Relaxed structures: P42/nmc Zn3P2(101) on P63/mmc YSF(0001)

1 cell of Zn3P2(101) on 8 of YSF(0001), with [010] along [2-1-10]; the film is strained by +0.7% and +0.7% in the plane and −0.3% along its normal. The learned potential PET-MAD placed the film on the substrate, for up to three pairs of terminations. DFT then relaxed up to 6 Å on each side of the interface, with the rest of the substrate held and the rest of the film rigid, and the same atoms of each slab alone.

The interface (48 F, 64 P, 48 S, 48 Y and 96 Zn atoms), relaxed in r2SCAN+rVV10:
304
Lattice="-4.0266 6.9743 0 -12.0799 -6.9743 0 0 0 64" pbc="T T F"
F -8.263 -4.506 6.559
F -10.31 -3.344 6.631
F -14.303 -1.019 6.559
F -6.25 -1.019 6.559
F -8.297 0.143 6.631
F -0.243 0.143 6.631
F -4.237 2.468 6.559
F -6.283 3.63 6.631
Y -10.305 -5.683 6.934
Y -8.291 -2.196 6.934
Y -6.278 1.291 6.934
Y -4.265 4.778 6.934
S -10.078 -5.805 9.443
S -8.064 -2.318 9.443
S -6.051 1.169 9.443
S -4.038 4.656 9.443
S -12.053 -2.343 9.502
S -10.04 1.145 9.502
S -1.987 1.145 9.502
S -8.027 4.632 9.502
Y -14.038 -3.523 10.876
Y -12.024 -0.036 10.876
Y -3.971 -0.036 10.876
Y -10.011 3.451 10.876
Y -10.12 -3.457 10.959
Y -8.106 0.03 10.959
Y -0.053 0.03 10.959
Y -6.093 3.517 10.959
S -12.08 -4.65 12.362
S -8.053 -4.65 12.362
S -14.093 -1.162 12.362
S -10.067 -1.162 12.362
S -6.04 -1.162 12.362
S -2.013 -1.162 12.362
S -8.053 2.325 12.362
S -4.027 2.325 12.362
F -10.067 -5.812 15.096
Y -12.08 -4.65 15.096
Y -8.053 -4.65 15.096
F -10.067 -3.487 15.096
F -6.04 -3.487 15.096
F -12.08 -2.325 15.096
F -8.053 -2.325 15.096
F -4.027 -2.325 15.096
Y -14.093 -1.162 15.096
Y -10.067 -1.162 15.096
Y -6.04 -1.162 15.096
Y -2.013 -1.162 15.096
F -12.08 0 15.096
F -8.053 0 15.096
F -4.027 0 15.096
F 0 0 15.096
F -10.067 1.162 15.096
F -6.04 1.162 15.096
F -2.013 1.162 15.096
Y -8.053 2.325 15.096
Y -4.027 2.325 15.096
F -6.04 3.487 15.096
F -2.013 3.487 15.096
F -4.027 4.65 15.096
S -12.08 -4.65 17.831
S -8.053 -4.65 17.831
S -14.093 -1.162 17.831
S -10.067 -1.162 17.831
S -6.04 -1.162 17.831
S -2.013 -1.162 17.831
S -8.053 2.325 17.831
S -4.027 2.325 17.831
Y -10.067 -3.487 19.273
Y -6.04 -3.487 19.273
Y -12.08 0 19.273
Y -8.053 0 19.273
Y -4.027 0 19.273
Y 0 0 19.273
Y -6.04 3.487 19.273
Y -2.013 3.487 19.273
S -10.067 -5.812 20.716
S -12.08 -2.325 20.716
S -8.053 -2.325 20.716
S -4.027 -2.325 20.716
S -10.067 1.162 20.716
S -6.04 1.162 20.716
S -2.013 1.162 20.716
S -4.027 4.65 20.716
Y -10.067 -5.812 23.451
F -12.08 -4.65 23.451
F -8.053 -4.65 23.451
F -10.067 -3.487 23.451
F -6.04 -3.487 23.451
Y -12.08 -2.325 23.451
Y -8.053 -2.325 23.451
Y -4.027 -2.325 23.451
F -14.093 -1.162 23.451
F -10.067 -1.162 23.451
F -6.04 -1.162 23.451
F -2.013 -1.162 23.451
F -12.08 0 23.451
F -8.053 0 23.451
F -4.027 0 23.451
F 0 0 23.451
Y -10.067 1.162 23.451
Y -6.04 1.162 23.451
Y -2.013 1.162 23.451
F -8.053 2.325 23.451
F -4.027 2.325 23.451
F -6.04 3.487 23.451
F -2.013 3.487 23.451
Y -4.027 4.65 23.451
S -3.973 4.599 26.144
S -7.974 -2.383 26.194
S -12.12 -2.315 26.208
S -4.101 -2.316 26.231
S -14.023 1.141 26.151
S -5.969 1.112 26.17
S -10.105 1.213 26.224
S -2.098 1.196 26.191
Y -10.068 -3.49 27.543
Y -8.044 0.007 27.527
Y -0.04 0.003 27.461
Y -6.041 3.492 27.537
Y -12.053 -0.015 27.678
Y -2.016 3.463 27.706
Y -3.986 -0.03 27.757
Y -10.038 3.467 27.792
S -12.011 -4.696 29.04
S -14.207 -1.079 29.009
S -9.985 -1.209 29.083
S -6.131 -1.097 29.134
S -7.95 2.276 29.101
S -4.109 2.37 29.103
S -5.906 5.754 29.059
S -8.197 -4.685 29.2
Y -10.393 -5.736 31.005
Y -8.193 -2.154 31.026
Y -6.123 1.339 31.02
Y -3.883 4.954 31.08
F -6.411 -3.262 31.347
F -0.21 0.187 31.435
F -9.809 -3.626 31.539
F -7.72 -0.092 31.491
F -4.368 0.265 31.493
F -5.59 3.466 31.535
F -2.404 3.544 31.511
F -14.05 -0.725 31.761
Zn -9.855 3.45 33.197
Zn -3.749 -0.028 33.341
Zn -14.084 -3.306 33.52
Zn -0.158 0.183 33.821
Zn -6.105 3.806 33.755
Zn -10.207 -3.356 33.869
Zn -12.3 0.089 33.87
P -8.052 -2.233 33.981
P -4.16 -2.181 34.01
P -10.214 1.291 33.993
P -6.182 1.354 33.96
P -10.201 -5.638 34.061
P -12.134 -2.163 34.076
P -2.122 1.4 34.105
P -4.051 4.834 34.062
Zn -9.703 -0.841 35.003
Zn -6.387 -0.82 34.967
Zn -8.177 1.8 35.139
Zn -4.276 2.165 35.081
Zn -7.678 -4.269 35.195
Zn -10.455 -5.812 36.42
Zn -12.461 -2.343 36.356
Zn -3.948 -2.127 36.354
Zn -1.818 1.134 36.423
Zn -4.11 5.097 36.413
P -10.117 -0.984 37.31
P -6.112 -1.01 37.333
P -2.112 -1.032 37.308
P -4.104 2.503 37.347
P -12.184 -4.476 37.4
P -8.214 -4.518 37.436
P -14.169 -1.016 37.376
P -8.161 2.533 37.381
Zn -6.21 -3.341 37.902
Zn -8.138 0.153 37.904
Zn -10.041 -3.198 38.003
Zn -11.995 0.204 37.972
Zn -4.34 0.319 38.211
Zn -6.073 3.369 38.232
Zn -2.281 3.551 38.33
Zn -1.939 -0.927 39.618
Zn -11.955 -4.673 39.742
Zn -14.248 -0.749 39.72
Zn -6.316 -1.121 39.934
Zn -8.344 2.432 39.941
Zn -8.164 -4.529 40.139
Zn -10.092 -0.976 40.062
P -10.182 -3.306 40.586
P -6.18 -3.333 40.632
P -12.174 0.083 40.567
P -4.12 0.07 40.572
P -0.131 0.129 40.618
P -8.115 0.206 40.564
P -2.144 3.616 40.64
P -6.151 3.659 40.591
Zn -12.366 -2.29 41.535
Zn -2.408 1.442 41.522
Zn -5.828 1.467 41.497
Zn -4.13 4.52 41.538
Zn -3.91 -2.079 41.572
Zn -11.986 -6.711 42.921
Zn -9.859 -3.47 42.942
Zn -8.358 0.053 42.889
Zn -12.164 0.423 42.925
Zn -6.436 -3.488 42.967
P -10.126 -5.648 43.816
P -12.141 -2.16 43.837
P -6.084 1.307 43.83
P -4.149 -2.236 43.897
P -8.149 -2.095 43.89
P -10.143 1.292 43.868
P -2.089 1.277 43.876
P -4.12 4.867 43.894
Zn -4.104 2.505 44.328
Zn -2.178 -1.051 44.403
Zn -5.945 -0.906 44.529
Zn -7.949 2.513 44.522
Zn -12.393 -4.33 44.719
Zn -14.125 -1.28 44.74
Zn -10.334 -1.098 44.838
Zn -9.991 -5.576 46.127
Zn -10.22 1.577 46.228
Zn -7.927 -2.348 46.25
Zn -2.288 1.205 46.443
Zn -4.316 4.757 46.45
Zn -4.136 -2.203 46.647
Zn -6.065 1.35 46.57
P -12.172 -4.579 47.08
P -8.183 -4.52 47.126
P -14.203 -0.99 47.099
P -10.197 -1.033 47.148
P -6.154 -0.98 47.094
P -2.152 -1.008 47.14
P -8.147 2.408 47.075
P -4.088 2.531 47.072
Zn -13.88 -3.182 48.005
Zn -10.46 -3.207 48.03
Zn -12.182 -0.129 48.046
Zn -8.338 0.035 48.044
Zn -11.963 -6.728 48.08
Zn -7.958 -4.386 49.429
Zn -5.831 -1.145 49.45
Zn -4.331 2.378 49.397
Zn -8.136 2.748 49.433
Zn -2.408 -1.163 49.475
P -14.136 -3.342 50.338
P -6.098 -3.323 50.324
P -8.113 0.165 50.345
P -10.141 -3.372 50.384
P -0.121 0.09 50.405
P -12.172 0.218 50.402
P -4.121 0.231 50.398
P -6.115 3.618 50.376
Zn -12.156 -2.144 50.837
Zn -10.23 -5.699 50.911
Zn -1.917 1.42 51.037
Zn -3.922 4.838 51.03
Zn -8.365 -2.005 51.227
Zn -10.098 1.046 51.248
Zn -6.306 1.227 51.346
Zn -5.963 -3.251 52.635
Zn -6.193 3.902 52.736
Zn -3.9 -0.023 52.758
Zn -10.341 -3.444 52.951
Zn -14.14 -3.301 53.045
Zn -12.369 0.108 52.958
Zn -0.114 0.132 53.08
P -12.145 -2.123 53.469
P -8.143 -2.222 53.569
P -4.157 -2.186 53.557
P -10.188 1.344 53.589
P -2.156 1.346 53.615
P -4.137 4.736 53.602
P -10.216 -5.666 53.651
P -6.128 1.329 53.673
Zn -9.854 -0.84 54.543
Zn -7.948 -4.378 54.599
Zn -6.402 -0.865 54.554
Zn -8.151 2.171 54.588
Zn -4.274 2.388 54.687
Zn -12.51 -2.362 55.72
Zn -3.854 -2.026 55.796
Zn -1.509 1.018 55.859
Zn -4.094 5.461 55.85
Zn -10.602 -5.905 55.96
P -8.204 -4.534 56.93
P -6.119 -1.064 56.918
P -10.099 -0.976 56.888
P -8.19 2.534 56.947
P -12.191 -4.385 57.006
P -14.114 -1.072 56.994
Zn -6.225 -3.376 57.139
Zn -10.084 -3.248 57.095
P -2.108 -1.007 57.059
Zn -12.065 0.168 57.093
Zn -8.087 0.196 57.061
P -4.119 2.478 57.058
Zn -4.205 0.202 57.237
Zn -6.129 3.55 57.251
Zn -2.189 3.602 57.46

The strained slab of P42/nmc Zn3P2(101) alone (64 P and 96 Zn atoms), relaxed in r2SCAN+rVV10:
160
Lattice="-4.0266 6.9743 0 -12.0799 -6.9743 0 0 0 38.4" pbc="T T F"
Zn -6.061 -3.296 7.221
Zn -6.146 3.728 7.438
Zn -14.119 -3.299 7.541
Zn -4.051 0.105 7.451
Zn -10.233 -3.425 7.589
P -4.129 -2.173 7.644
Zn -12.284 0.132 7.596
Zn -0.148 0.12 7.587
P -6.148 1.312 7.604
P -8.129 -2.272 7.686
P -12.123 -2.145 7.75
P -10.23 1.377 7.696
P -2.127 1.359 7.731
P -4.092 4.758 7.713
P -10.219 -5.696 7.76
Zn -9.769 -0.79 8.701
Zn -6.728 -0.708 8.813
Zn -8.179 1.82 8.828
Zn -4.392 2.33 8.869
Zn -7.789 -4.291 8.986
Zn -3.968 -2.087 10.016
Zn -10.48 -5.837 10.099
Zn -12.433 -2.327 10.066
Zn -1.839 1.152 10.092
Zn -4.133 5.117 10.07
P -10.117 -0.99 11.021
P -2.121 -1.023 11.014
P -12.189 -4.473 11.105
P -14.182 -1.039 11.086
P -6.1 -1.034 11.066
P -8.139 2.535 11.081
P -4.084 2.49 11.111
P -8.214 -4.543 11.226
Zn -6.201 -3.371 11.62
Zn -8.144 0.166 11.644
Zn -10.053 -3.211 11.714
Zn -12.016 0.169 11.702
Zn -4.335 0.324 11.928
Zn -6.068 3.375 11.949
Zn -2.276 3.557 12.047
Zn -1.934 -0.921 13.336
Zn -14.243 -0.743 13.438
Zn -11.95 -4.667 13.459
Zn -6.311 -1.115 13.652
Zn -8.339 2.437 13.659
Zn -10.087 -0.97 13.78
Zn -8.159 -4.523 13.856
P -10.177 -3.3 14.303
P -6.175 -3.327 14.35
P -12.17 0.088 14.284
P -4.115 0.076 14.289
P -0.126 0.135 14.336
P -8.11 0.212 14.281
P -6.146 3.665 14.308
P -2.14 3.622 14.357
Zn -2.403 1.448 15.239
Zn -5.823 1.473 15.214
Zn -12.361 -2.285 15.253
Zn -3.905 -2.074 15.289
Zn -4.125 4.526 15.255
Zn -11.981 -6.706 16.638
Zn -8.354 0.059 16.607
Zn -12.159 0.429 16.642
Zn -9.854 -3.464 16.659
Zn -6.431 -3.482 16.684
P -10.121 -5.642 17.533
P -6.079 1.313 17.547
P -12.136 -2.155 17.554
P -4.144 -2.23 17.614
P -8.144 -2.089 17.608
P -10.138 1.298 17.585
P -2.084 1.283 17.594
P -4.115 4.873 17.611
Zn -4.099 2.511 18.046
Zn -2.173 -1.045 18.121
Zn -5.94 -0.9 18.246
Zn -7.944 2.519 18.239
Zn -12.388 -4.325 18.436
Zn -14.121 -1.274 18.457
Zn -10.329 -1.092 18.556
Zn -9.986 -5.57 19.844
Zn -10.216 1.583 19.946
Zn -7.922 -2.342 19.968
Zn -2.284 1.211 20.16
Zn -4.312 4.763 20.167
Zn -6.06 1.356 20.288
Zn -4.131 -2.198 20.364
P -12.168 -4.573 20.798
P -8.178 -4.514 20.844
P -14.198 -0.984 20.817
P -6.15 -0.975 20.811
P -8.142 2.414 20.793
P -4.083 2.537 20.789
P -10.192 -1.027 20.865
P -2.147 -1.002 20.858
Zn -13.876 -3.176 21.723
Zn -10.456 -3.201 21.747
Zn -11.958 -6.723 21.798
Zn -12.178 -0.123 21.763
Zn -8.334 0.041 21.761
Zn -7.954 -4.38 23.146
Zn -4.326 2.384 23.115
Zn -2.404 -1.157 23.192
Zn -5.827 -1.139 23.167
Zn -8.131 2.754 23.15
P -6.094 -3.317 24.042
P -10.136 -3.366 24.102
P -14.132 -3.336 24.055
P -0.116 0.095 24.122
P -12.167 0.224 24.12
P -8.108 0.171 24.063
P -4.116 0.236 24.116
P -6.111 3.624 24.094
Zn -10.225 -5.694 24.629
Zn -12.152 -2.138 24.554
Zn -3.917 4.844 24.747
Zn -1.913 1.425 24.754
Zn -8.36 -1.999 24.945
Zn -10.093 1.051 24.965
Zn -6.301 1.233 25.064
Zn -5.959 -3.245 26.352
Zn -3.895 -0.017 26.476
Zn -6.188 3.908 26.454
Zn -10.336 -3.438 26.668
Zn -12.364 0.114 26.675
Zn -14.136 -3.296 26.762
Zn -0.109 0.138 26.797
P -12.14 -2.117 27.187
P -8.138 -2.216 27.286
P -4.152 -2.18 27.274
P -10.183 1.35 27.306
P -2.151 1.352 27.332
P -4.132 4.742 27.319
P -10.212 -5.66 27.368
P -6.123 1.334 27.39
Zn -7.944 -4.372 28.316
Zn -6.397 -0.859 28.271
Zn -9.85 -0.834 28.261
Zn -8.146 2.176 28.305
Zn -4.269 2.394 28.404
Zn -12.505 -2.357 29.437
Zn -3.849 -2.02 29.514
Zn -1.504 1.024 29.577
Zn -4.09 5.467 29.568
Zn -10.597 -5.899 29.677
P -8.2 -4.528 30.648
P -6.115 -1.058 30.636
P -10.095 -0.97 30.605
P -12.186 -4.379 30.724
P -14.109 -1.067 30.711
P -8.185 2.54 30.664
Zn -10.08 -3.242 30.813
P -2.103 -1.001 30.777
Zn -12.06 0.174 30.811
Zn -8.082 0.202 30.778
P -4.114 2.484 30.776
Zn -6.22 -3.37 30.856
Zn -4.2 0.208 30.955
Zn -6.124 3.556 30.968
Zn -2.184 3.608 31.177

The strained slab of P42/nmc Zn3P2(101) alone (64 P and 96 Zn atoms), relaxed in r2SCAN+rVV10:
160
Lattice="-4.0266 6.9743 0 -12.0799 -6.9743 0 0 0 38.4" pbc="T T F"
Zn -14.177 -3.167 7.268
Zn -6.161 -3.191 7.403
Zn -10.22 -3.121 7.378
Zn -12.148 0.231 7.392
P -10.19 -5.521 7.532
Zn -2.124 -0.856 7.464
P -12.225 -2.045 7.584
Zn -8.299 0.224 7.55
P -8.183 -2.089 7.719
P -4.135 -2.033 7.723
P -10.239 1.484 7.736
P -6.245 1.404 7.76
P -2.146 1.471 7.787
P -4.151 4.927 7.777
Zn -4.27 2.553 8.207
Zn -12.16 -4.941 8.81
Zn -14.708 -0.543 8.797
Zn -5.493 -0.514 8.783
Zn -7.53 3.008 8.796
Zn -8.521 -4.549 8.906
Zn -12.111 -1.982 9.986
Zn -8.269 -1.775 10.125
Zn -10.012 1.259 10.144
Zn -2.53 1.255 10.201
Zn -4.526 4.714 10.197
Zn -4.093 -2 10.547
Zn -6.204 1.425 10.616
P -14.217 -0.935 11.047
P -10.282 -0.92 11.03
P -8.227 -4.386 11.143
P -12.225 -4.335 11.064
P -6.236 -0.951 11.057
P -2.12 -0.851 11.056
P -8.272 2.598 11.076
P -4.207 2.594 11.104
Zn -11.927 -6.539 11.958
Zn -10.229 -3.486 11.998
Zn -6.385 -3.322 11.996
Zn -14.036 -3.111 12.033
Zn -12.534 0.411 11.982
Zn -2.377 -0.979 13.35
Zn -10.032 -0.768 13.382
Zn -6.183 -0.609 13.386
Zn -7.905 2.473 13.403
Zn -4.482 2.455 13.428
P -12.183 -6.699 14.291
P -6.16 -3.192 14.298
P -12.215 0.246 14.337
P -8.172 0.295 14.277
P -4.162 0.261 14.329
P -10.219 -3.138 14.355
P -2.194 3.707 14.357
P -6.194 3.848 14.351
Zn -10.203 -5.5 14.789
Zn -12.303 -2.082 14.864
Zn -1.968 1.482 14.983
Zn -3.991 5.037 14.989
Zn -8.145 -2.311 15.201
Zn -10.438 1.612 15.18
Zn -4.353 -2.13 15.299
Zn -8.037 0.367 16.587
Zn -4.24 0.545 16.689
Zn -5.973 3.595 16.711
Zn -10.415 -3.249 16.911
Zn -12.414 0.173 16.904
Zn -12.164 -6.656 17.031
Zn -2.182 3.739 17.108
P -10.187 -5.474 17.533
P -10.218 1.364 17.541
P -2.166 1.376 17.536
P -4.216 -2.064 17.609
P -12.278 -2.039 17.601
P -8.223 -2.021 17.56
P -6.229 1.423 17.587
P -4.2 4.963 17.555
Zn -7.9 -4.213 18.466
Zn -6.202 -1.16 18.507
Zn -2.358 -0.997 18.505
Zn -10.008 -0.786 18.541
Zn -8.506 2.736 18.491
Zn -10.43 -5.628 19.858
Zn -12.534 -2.194 19.936
Zn -6.004 1.557 19.89
Zn -2.155 1.717 19.894
Zn -3.877 4.798 19.911
P -12.214 -4.388 20.837
P -8.156 -4.374 20.799
P -2.132 -0.867 20.806
P -8.187 2.571 20.845
P -4.144 2.62 20.785
P -10.247 -0.942 20.866
P -14.247 -0.801 20.859
P -6.191 -0.813 20.863
Zn -6.176 -3.175 21.298
Zn -8.276 0.243 21.372
Zn -10.021 -3.167 21.491
Zn -12.043 0.388 21.498
Zn -4.117 0.014 21.709
Zn -6.411 3.938 21.688
Zn -0.325 0.196 21.807
Zn -4.009 2.692 23.096
Zn -12.292 -4.104 23.197
Zn -14.025 -1.054 23.219
Zn -6.388 -0.924 23.419
Zn -8.387 2.499 23.412
Zn -8.136 -4.331 23.54
Zn -10.235 -0.91 23.616
P -10.219 -3.273 24.044
P -6.159 -3.149 24.041
P -6.191 3.689 24.049
P -12.252 0.313 24.063
P -8.25 0.286 24.109
P -4.195 0.304 24.068
P -0.188 0.261 24.117
P -2.201 3.748 24.096
Zn -10.41 -5.646 25.013
Zn -3.872 -1.888 24.974
Zn -2.174 1.165 25.015
Zn -5.981 1.54 25.049
Zn -4.479 5.061 24.999
Zn -6.402 -3.302 26.366
Zn -14.056 -3.092 26.398
Zn -10.208 -2.932 26.402
Zn -11.929 0.149 26.419
Zn -8.507 0.131 26.444
P -12.211 -2.027 27.231
P -8.209 -2.081 27.329
P -4.159 -2.043 27.302
P -6.251 1.399 27.335
P -2.13 1.522 27.343
P -4.11 4.926 27.324
P -10.151 -5.487 27.366
P -10.251 1.502 27.351
Zn -2.158 -0.867 27.757
Zn -4.285 2.549 27.873
Zn -14.442 -0.698 28.237
Zn -5.88 -0.719 28.166
Zn -7.89 2.786 28.179
Zn -12.167 -4.634 28.262
Zn -8.316 -4.426 28.417
Zn -11.915 -1.878 29.465
Zn -8.287 -1.48 29.585
Zn -9.768 1.107 29.604
Zn -2.822 1.069 29.601
Zn -4.831 4.556 29.593
Zn -4.067 -1.974 30.105
P -14.217 -0.936 30.643
P -6.208 -0.916 30.585
P -2.095 -0.839 30.647
P -8.235 2.618 30.599
P -4.228 2.583 30.625
P -12.264 -4.298 30.665
Zn -12.116 -6.617 30.817
P -8.188 -4.359 30.821
P -10.262 -0.903 30.838
Zn -10.204 -3.31 31.023
Zn -12.326 0.342 31.005
Zn -6.242 1.412 30.954
Zn -2.228 3.741 30.997
Zn -6.233 -3.226 31.145
